Computed properties of CdTiWO6 (P-31c)

This crystal was built from CdTiTeO6 (P312; itself a constructed crystal) by rearranging the Ti and Te atoms into a pattern of space group P-31c, then replacing Te by W.

VASP relaxed the cell in r2SCAN, with PBE PAW potentials (O, Ti_sv, Cd, W_sv), a 520 eV cutoff, Gaussian smearing of 0.02 eV. That geometry also served for the hybrid HSE06 (VASP). A copy was also relaxed with PBEsol (VASP) and the machine-learned potential PET-MAD-S 1.6.

Computing times, on virtual CPUs of a shared AMD EPYC server
Method | k-points | One run
r2SCAN (VASP) | 5×5×2 | not given
r2SCAN (GPAW) | 5×5×2 | 58 min on 8 CPUs
PBEsol (VASP) | 5×5×2 | not given
OFR2 (VASP) | 5×5×2 | not given
HSE06 (VASP) | 3×3×1 | not given
DD-RSH-CAM (VASP) | 3×3×1 | not given
PET-MAD-S 1.6 | n/a | under 1 s on 1 CPU
One run is the wall time to compute the 18-atom cell from scratch, at fixed geometry with those k-points, plus any analysis of its bands, orbitals and charges, which differs between methods. One run of DD-RSH-CAM (VASP) leaves out the run for its permittivity.

Spin-orbit coupling is left out of the properties listed below, though the crystal holds W.

Band gap (eV): r2SCAN gives 3.12, HSE06 gives 4.17, PBEsol gives 2.66
Formation energy (eV/atom): r2SCAN gives −2.471, PBEsol gives −2.303
Volume per atom (Å³): r2SCAN gives 12.18, PBEsol gives 12.05, PET-MAD-S 1.6 gives 12.06
Bulk modulus (GPa): PBEsol gives 131, PET-MAD-S 1.6 gives 133
Harmonic-mean electron mass (m_e): r2SCAN gives 1.485
Harmonic-mean hole mass (m_e): r2SCAN gives 1.04, PBEsol gives 0.98
Shear modulus (GPa): PBEsol gives 54, PET-MAD-S 1.6 gives 53

In r2SCAN the gap is direct; the valence edge is mainly O p; the conduction edge is mainly W d and Ti d. mBJ in the program VASP has no result, as it failed a test of convergence.

At 0 K, PBEsol finds it unstable, with imaginary vibration at the zone centre (down to 82i cm⁻¹).

Trigonal, P-31c (No. 163), with a = 5.136 Å, c = 9.600 Å
O 12i (0.3708, 0.0052, 0.140)
Ti 2c (1/3, 2/3, 1/4)
W 2d (2/3, 1/3, 1/4)
Cd 2b (0, 0, 0)

Ti has 6 O at 1.96 Å; Cd has 6 O at 2.32 Å; W has 6 O at 1.92 Å.